Relaxed surfaces of NaSbO3 (R-3)

Miller indices refer to the conventional cell with roughly a = 5.3 Å, c = 15.9 Å. A slab's termination, or an adsorbate's site, needn't be the most stable one. Unless it was free, the lattice is the bulk crystal's, which may come from another functional.

A (10-14) slab (8 Na, 24 O and 8 Sb atoms), relaxed in r2SCAN:
40
Lattice="5.3133 0 0 0 8.1093 0 0 0 26.2772" pbc="T T F"
O 1.092 7.066 7.512
O 2.319 4.407 7.903
O 3.643 7.886 8.088
Na 2.688 1.979 8.38
Sb 2.636 6.173 8.408
Na 0.189 3.862 8.772
Sb 0.014 7.527 9.075
O 0.592 1.336 9.23
O 4.383 5.769 9.294
O 1.601 6.635 10.006
O 3.719 2.646 10.372
O 4.679 7.957 10.935
Sb 0.005 1.7 11.146
O 0.994 3.458 11.068
Na 0.013 5.512 11.514
Na 2.7 7.248 11.886
Sb 2.668 2.978 12.03
O 1.685 1.216 12.091
O 3.284 4.836 12.347
O 4.267 2.03 12.8
O 1.046 6.079 13.477
O 2.029 3.273 13.93
Sb 2.645 5.131 14.247
O 3.628 6.894 14.186
Na 2.613 0.861 14.391
Na 5.3 2.597 14.764
Sb 5.308 6.409 15.131
O 4.319 4.651 15.209
O 0.634 0.152 15.342
O 1.594 5.463 15.906
O 3.712 1.475 16.271
O 0.931 2.34 16.983
O 4.721 6.773 17.047
Sb 5.299 0.582 17.203
Na 5.124 4.248 17.505
Sb 2.677 1.936 17.869
Na 2.626 6.13 17.897
O 1.67 0.224 18.189
O 2.995 3.702 18.375
O 4.221 1.043 18.766

A (01-12) slab (6 Na, 18 O and 6 Sb atoms), relaxed in r2SCAN:
30
Lattice="5.3133 0 0 0 6.1261 0 0 0 25.5659" pbc="T T F"
O 0.407 3.871 7.256
Na 2.446 4.945 7.657
O 1.58 1.194 7.843
Sb 0 2.344 8.219
O 4.213 0.74 8.581
O 3.614 3.205 8.923
Sb 2.618 1.596 9.502
Na 5.232 5.068 9.632
O 0.954 2.628 9.918
O 2.039 5.915 10.178
O 3.306 1.667 11.365
O 4.341 5.012 11.781
Na 5.29 2.705 11.962
Sb 2.656 6.017 12.064
O 1.597 4.48 12.732
O 1.06 0.86 12.834
Sb 0 5.449 13.501
Na 2.68 2.634 13.604
O 3.629 0.327 13.785
O 4.664 3.673 14.201
O 0.618 5.551 15.388
O 1.703 2.712 15.648
Na 2.738 0.272 15.934
Sb 0.039 3.744 16.064
O 4.356 2.135 16.643
O 3.757 4.6 16.985
Sb 2.656 2.996 17.347
O 1.077 4.146 17.723
Na 0.211 0.395 17.909
O 2.25 1.468 18.31

A (2-1-16) slab (12 Na, 36 O and 12 Sb atoms), relaxed in r2SCAN:
60
Lattice="8.1093 0 0 -3.4813 8.519 0 0 0 24.9112" pbc="T T F"
O 6.745 0.012 6.958
O -0.241 3.28 7.1
Na 4.463 0.586 7.24
O 4.663 4.749 7.195
Na 5.05 7.029 7.155
O -0.905 5.965 7.643
O 1.342 0.783 7.651
Sb -0.523 1.459 7.769
Sb 6.281 4.195 7.91
Na 2.665 4.366 8.242
O 5.81 2.284 8.276
O 0.057 8.302 9.189
O 2.647 2.477 9.516
O 1.36 5.721 9.528
Sb -0.483 6.402 9.534
Sb 1.778 0.693 9.631
O -0.138 1.339 9.691
O -1.44 4.612 9.773
O -2.235 7.319 9.841
Na 5.56 0.596 10.104
O 3.455 4.733 11.104
Na -0.869 2.971 11.264
Sb 2.959 2.853 11.444
O 4.843 2.219 11.483
Sb 1.736 5.675 11.514
O -0.152 6.349 11.505
O 2.626 7.46 11.462
O 2.078 1.04 11.564
Na 5.414 5.679 11.71
O 1.208 3.759 11.843
O 6.901 1.212 13.068
Na -0.786 7.811 13.201
O 6.032 3.93 13.347
O 3.266 2.752 13.428
O 2.002 6.03 13.449
O 4.78 7.141 13.407
Sb 2.892 7.815 13.398
Sb 5.15 2.118 13.467
Na 0.869 2 13.648
O 4.655 0.238 13.808
Na 2.549 4.375 14.807
O 1.44 0.359 15.138
O -1.247 6.171 15.07
O 0.138 3.632 15.22
Sb 6.331 4.278 15.281
O 5.462 2.494 15.396
Sb 5.111 7.088 15.378
O 3.268 7.769 15.383
O 4.571 5.187 15.723
O 2.299 2.687 16.635
Na 5.444 0.605 16.67
Sb 1.828 0.775 17.001
Sb 0.523 3.512 17.142
O -1.342 4.188 17.26
O -2.577 7.524 17.268
O 3.446 0.222 17.716
Na 3.646 4.384 17.672
O 0.241 1.691 17.811
Na -0.422 6.461 17.756
O 1.364 4.959 17.953

A (2-1-13) slab (10 Na, 30 O and 10 Sb atoms), relaxed in r2SCAN:
50
Lattice="6.1261 0 0 2.3041 8.9097 0 0 0 26.3107" pbc="T T F"
Na 5.128 6.377 7.693
O 6.063 0.356 7.755
O 7.287 5.7 7.789
O 2.809 2.497 8.093
Sb 1.362 1.219 8.526
Sb 1.921 4.243 8.636
O 6.546 2.989 8.736
O 3.804 4.957 8.816
O 4.927 8.55 8.804
Na 7.472 7.674 9.098
Na 4.623 2.063 9.493
O 1.239 1.031 10.476
O 2.026 4.472 10.577
O 5.477 6.494 10.7
O 2.993 7.119 10.697
Sb 3.861 5.313 10.77
Sb 4.603 8.301 10.793
O 4.07 0.296 11.103
O 4.837 3.668 11.246
Na 1.014 2.843 11.816
Na 7.25 6.046 12.142
O 3.485 5.25 12.746
O 4.524 8.537 12.763
Sb 3.971 0.567 13.076
O 2.952 2.321 13.072
O 5.479 1.836 13.238
Sb 4.46 3.59 13.235
O 6.21 4.53 13.548
O 7.25 7.817 13.564
Na 3.484 7.02 14.169
Na 1.29 1.314 14.494
O 3.594 0.489 15.065
O 4.36 3.861 15.208
Sb 6.131 4.766 15.518
Sb 6.873 7.753 15.541
O 1.615 5.947 15.614
O 5.257 6.573 15.61
O 2.582 8.595 15.734
O 1.065 3.126 15.835
Na 3.807 2.094 16.817
Na 3.262 5.392 17.213
O 5.807 4.517 17.507
O 6.931 8.11 17.495
O 1.884 1.168 17.574
Sb 2.687 8.823 17.675
Sb 0.942 2.938 17.784
O 5.621 1.66 18.218
O 3.448 7.367 18.522
O 2.367 3.801 18.556
Na 5.606 6.69 18.618

A (4-2-23) slab (16 Na, 48 O and 16 Sb atoms), relaxed in r2SCAN:
80
Lattice="9.2028 0 0 1.5338 10.9332 0 0 0 25.3471" pbc="T T F"
O 3.55 0.964 7.086
O 8.881 0.738 7.235
Na 3.403 5.018 7.641
Na 1.668 0.367 8.102
O 6.209 2.935 8.126
O 6.257 0.383 8.272
Sb 4.716 1.613 8.331
Sb 7.763 1.707 8.319
O 1.998 6.691 8.292
O 7.448 7.09 8.273
Na 8.961 9.251 8.51
O 3.625 3.242 8.932
O 8.896 3.275 8.917
Na 9.219 5.722 9.12
O 4.683 6.358 9.151
O 4.558 8.892 9.416
Sb 3.087 7.536 9.535
Sb 6.163 7.689 9.458
Na 6.067 4.48 10.008
O 1.813 9.005 10.04
O 4.368 1.176 10.22
O 7.98 1.243 10.21
O 1.627 1.438 10.34
O 7.335 9.082 10.257
Sb 9.274 2.629 10.776
Sb 3.128 2.685 10.757
O 1.587 3.918 11.018
O 6.384 6.89 11.243
Na 6.204 0.323 11.267
Na 4.55 10.477 11.346
O 7.901 3.969 11.433
O 2.864 7.051 11.396
O 9.253 7.161 11.534
O 4.487 3.889 11.562
Sb 1.496 8.494 11.948
Sb 7.651 8.227 12.053
O 9.109 9.603 12.357
O 3.259 1.901 12.627
Na 4.694 6.123 12.644
O 9.104 2.07 12.672
Na 1.441 5.456 12.703
O 6.234 9.509 12.675
O 2.876 9.678 12.72
O 6.229 1.976 12.99
Sb 7.687 3.352 13.294
Sb 4.639 3.084 13.399
O 6.085 4.417 13.813
O 1.648 7.69 13.785
O 7.437 7.609 13.914
Na 1.585 1.102 14.002
O 3.271 4.528 13.951
Na 7.601 0.322 14.08
O 8.954 4.689 14.104
O 4.548 7.661 14.33
Sb 3.007 8.893 14.59
Sb 6.064 8.95 14.571
O 4.508 10.141 15.007
O 8.003 2.497 15.09
O 7.358 10.336 15.137
O 1.767 10.403 15.127
O 4.322 2.574 15.307
Na 9.272 7.099 15.339
Sb 3.048 4.043 15.812
O 1.577 2.687 15.931
Sb 9.175 3.889 15.889
O 1.452 5.221 16.196
Na 6.119 5.857 16.227
O 2.51 8.336 16.415
O 6.442 8.304 16.43
Na 6.377 2.328 16.837
Sb 7.575 9.872 17.028
Sb 1.419 9.966 17.016
O 7.548 0.263 17.075
O 7.89 4.489 17.074
O 4.137 4.887 17.055
Na 2.933 0.279 17.245
O 9.129 8.644 17.221
Na 2.732 6.561 17.706
O 6.457 10.841 18.112
O 2.585 10.615 18.261

A (4-3-14) slab (18 Na, 54 O and 18 Sb atoms), relaxed in r2SCAN:
90
Lattice="8.1093 0 0 -2.2933 13.1563 0 0 0 27.1315" pbc="T T F"
O 5.791 6.742 7.518
Na -0.407 7.739 8.194
O 1 3.995 8.4
Sb 4.288 7.123 8.525
O 0.91 10.756 8.541
O 2.254 7.217 8.573
O 4.338 9.142 8.599
O 3.803 5.205 8.812
Na 6.562 4.539 8.896
Na 3.011 11.492 9.18
Na 0.632 1.965 9.277
O 6.4 1.979 9.3
Sb 1.891 5.36 9.259
Sb -0.505 11.206 9.653
O 1.929 0.041 9.758
O -0.962 9.246 9.84
O 0.133 6.127 10.001
O 5.643 11.312 9.952
Na 1.571 8.887 10.272
O 4.927 7.378 10.357
Sb 5.241 9.338 10.366
Sb 5.232 2.04 10.737
O 4.807 0.06 10.813
O 3.31 2.114 11.138
O 5.478 3.985 11.087
O 2.285 5.34 11.169
O 3.494 9.901 11.187
O 0.344 11.339 11.411
Sb 2.924 0.163 11.507
Na 4.976 12.91 11.652
Sb 0.489 5.877 11.945
Na 4.362 5.951 11.956
O 0.174 3.9 12.09
O 0.895 7.798 12.215
O 5.745 9.323 12.286
O 1.178 0.621 12.392
O 6.192 1.909 12.458
O 6.758 5.878 12.685
Na 2.498 3.566 12.775
Sb 6.459 3.878 12.828
Na -0.238 9.87 13.042
Sb 3.977 9.731 13.127
O 3.687 7.734 13.313
O 3.453 0.103 13.423
O 4.339 11.651 13.414
O 4.656 4.188 13.709
O 1.477 5.797 13.717
O 2.129 9.714 13.818
Sb 1.839 7.716 14.004
Na 6.053 7.578 14.089
Sb 1.65 0.414 14.304
Na 5.611 0.726 14.356
O -0.942 11.569 14.447
O 1.917 2.382 14.674
O 6.931 3.67 14.74
O 0.071 8.125 14.845
O 4.921 9.65 14.917
O 7.936 0.392 15.042
Na 1.454 11.497 15.175
Sb 5.327 11.571 15.186
Na 0.839 4.538 15.48
Sb 5.185 4.128 15.624
O 5.472 6.109 15.72
O 2.322 7.547 15.945
O 2.631 0.306 16.044
O 4.799 2.178 15.993
O 3.531 12.108 15.962
O 3.302 4.232 16.319
Sb 2.877 2.252 16.394
Sb 0.575 8.11 16.765
O 0.889 10.07 16.775
Na 4.244 8.561 16.86
O 5.683 11.321 17.13
O 0.173 6.136 17.18
O -1.331 8.202 17.291
O 6.18 4.251 17.373
Sb 6.321 6.242 17.479
O 1.709 2.312 17.832
Na 7.477 2.327 17.855
Sb 3.925 12.088 17.872
Na 2.805 5.956 17.952
Na -0.746 12.909 18.235
O 2.013 12.243 18.32
O 1.477 8.306 18.533
O 4.906 6.692 18.59
O 3.562 10.231 18.558
Sb 1.528 10.325 18.606
O 7.109 0.297 18.731
Na 6.223 9.709 18.938
O 0.025 10.706 19.613

A (3-2-15) slab (14 Na, 42 O and 14 Sb atoms), relaxed in r2SCAN:
70
Lattice="6.1261 0 0 2.3041 13.8675 0 0 0 25.519" pbc="T T F"
O 5.941 1.073 7.324
O 2.735 3.152 7.835
O 1.15 6.34 8.021
O 2.616 0.295 8.127
Sb 1.298 1.809 8.123
Na 5.117 6.966 8.074
Na 7.332 13.099 8.241
O 2.631 9.862 8.373
O 6.49 3.532 8.606
Sb 1.88 4.768 8.669
O 3.763 5.445 8.974
Na 4.562 2.413 9.08
Na 1.523 8.13 9.421
Sb 3.971 10.554 9.434
O 5.542 11.741 9.496
O 5.108 8.884 9.582
O 3.045 12.329 9.698
O 1.234 1.316 10.03
Sb 4.606 13.522 9.992
O 4.103 0.421 10.452
O 1.975 4.693 10.624
Na 7.301 11.039 10.912
Sb 3.818 5.45 10.957
O 4.775 3.738 11.137
O 2.975 7.273 11.141
O 5.442 6.59 11.164
O 3.541 10.067 11.292
Sb 4.605 8.374 11.485
Na 0.998 2.887 11.613
O 4.572 13.318 11.967
O 6.319 9.247 12.053
Sb 4.007 0.36 12.438
Na 1.108 5.995 12.448
O 7.31 12.509 12.627
O 2.946 2.072 12.712
O 5.484 1.617 12.807
O 3.424 5.047 12.892
Sb 4.423 3.329 13.081
Na 3.501 11.561 13.071
O 4.416 8.309 13.466
O 6.162 4.238 13.552
Na 1.306 0.802 13.906
Sb 6.13 9.182 14.034
O 7.194 7.489 14.226
O 7.759 10.284 14.378
O 5.292 10.966 14.355
O 5.96 13.818 14.382
Na 3.433 6.518 14.607
Sb 6.916 12.106 14.562
O 2.633 12.863 14.895
O 4.327 3.268 15.067
O 1.071 2.373 15.489
Sb 6.128 4.034 15.527
O 1.563 5.227 15.821
O 5.627 8.672 15.937
O 5.192 5.815 16.023
Sb 6.763 7.002 16.085
Na 3.086 9.427 16.098
Na 3.868 1.276 16.439
O 6.971 12.111 16.545
Sb 2.729 12.788 16.85
O 1.94 0.157 16.913
O 1.977 7.694 17.146
Na 3.402 4.458 17.278
Sb 1.007 1.88 17.396
O 5.814 3.394 17.392
Na 5.617 10.59 17.445
O 3.458 11.217 17.498
O 5.695 0.536 17.684
O 2.489 2.616 18.195
